Relaxed structures from a DFT study of gaseous SiCl(SH); name: chloro(sulfanyl)silicon

They can include metastable forms and fragments. An ion may have rearranged or come apart. Learned potentials proposed many of the starting structures.

The neutral form of SiCl(SH) (1 Cl, 1 H, 1 S and 1 Si atoms, singlet), relaxed in ωB97X-D3(BJ):
4
pbc="F F F"
Si -0.552 -0.873 0.027
Cl 1.229 -1.848 0.477
S 0.254 1.084 -0.103
H -0.932 1.637 -0.401

The cation of SiCl(SH) (1 Cl, 1 H, 1 S and 1 Si atoms, charge +1, doublet), relaxed in ωB97X-D3(BJ):
4
pbc="F F F"
Si -0.194 -0.792 0.027
Cl 1.358 -1.888 0.521
S 0.062 1.235 -0.102
H -1.226 1.445 -0.446

The anion of SiCl(SH) (1 Cl, 1 H, 1 S and 1 Si atoms, charge -1, doublet), relaxed in ωB97X-D3(BJ):
4
pbc="F F F"
Si -0.277 -0.965 -0.869
Cl 1.002 -1.644 0.826
S -0.074 1.246 -0.582
H -0.651 1.364 0.625
